Relaxed point defects in HfTi2N2 (Immm)

Each is one defect in a periodic cell, named by the atoms that it adds and removes. Nearby atoms may have rearranged, and its site needn't be the most stable one. Unless it was free, the lattice is the bulk crystal's, which may come from another functional.

One interstitial Se atom (Hf15N30SeTi30), relaxed in r2SCAN with the lattice free:
76
Lattice="0 0 9.6871 -7.8053 -6.1943 -4.8435 7.8053 -6.1943 4.8435" pbc="T T T"
N -6.257 -6.2 -3.264
Ti -4.682 -6.234 -1.877
Ti -7.797 -6.191 -1.842
N -4.676 -8.262 -1.616
N -4.658 -4.164 -1.619
Hf -0.009 -12.298 -0.004
Hf -3.113 -8.262 -0.004
Hf -3.113 -4.601 -0.004
Hf -0.009 -4.226 -0.004
N -4.676 -8.262 1.608
N -1.55 -8.262 1.608
N 1.545 -8.262 1.573
N -4.658 -4.164 1.611
N -1.568 -4.164 1.611
N 1.548 -4.129 1.579
Ti 1.57 -10.333 1.833
Ti -7.797 -6.191 1.833
Ti 1.57 -6.191 1.833
Ti 1.551 -2.068 1.816
Ti -1.545 -10.29 1.869
Ti -4.682 -6.234 1.869
Ti -1.545 -6.234 1.869
Ti -1.538 -2.068 1.898
Ti 3.117 -8.262 2.937
Ti -3.113 -8.262 3.03
Ti 0.027 -8.262 3.019
Ti -3.113 -4.167 3.021
Ti 0.009 -4.139 3.002
Ti 3.123 -4.095 2.966
N 3.147 -6.165 3.224
N 0.031 -10.324 3.256
N -6.257 -6.2 3.256
N -3.113 -6.214 3.27
N 0.031 -6.2 3.256
N 0.034 -2.068 3.262
Hf 1.588 -10.42 4.839
Hf -1.535 -10.316 4.839
Se 4.692 -8.262 4.839
Hf -4.691 -6.208 4.839
Hf -1.535 -6.208 4.839
Hf 1.588 -6.103 4.839
Hf 4.692 -5.729 4.839
Hf -1.551 -2.068 4.839
Hf 1.573 -2.068 4.839
N 0.031 -10.324 6.423
N -3.113 -6.214 6.409
N 0.031 -6.2 6.423
N 0.034 -2.068 6.417
N 3.147 -6.165 6.454
N 6.237 -6.165 6.454
Ti -3.113 -8.262 6.649
Ti 0.027 -8.262 6.659
Ti 3.117 -8.262 6.741
Ti -3.113 -4.167 6.657
Ti 0.009 -4.139 6.677
Ti 3.123 -4.095 6.712
Ti -1.545 -10.29 7.81
Ti 1.57 -10.333 7.845
Ti -1.545 -6.234 7.81
Ti 1.57 -6.191 7.845
Ti -1.538 -2.068 7.781
Ti 4.692 -6.162 7.865
Ti 1.551 -2.068 7.863
N -1.55 -8.262 8.071
N 1.545 -8.262 8.105
N 4.692 -8.262 8.094
N -1.568 -4.164 8.068
N 1.548 -4.129 8.1
N 4.692 -4.115 8.113
Hf 0.006 -8.262 9.683
Hf 3.13 -8.262 9.683
Hf 3.114 -4.122 9.683
N 4.692 -8.262 11.272
N 4.692 -4.115 11.253
Ti 4.692 -6.162 11.501
N 6.237 -6.165 12.912
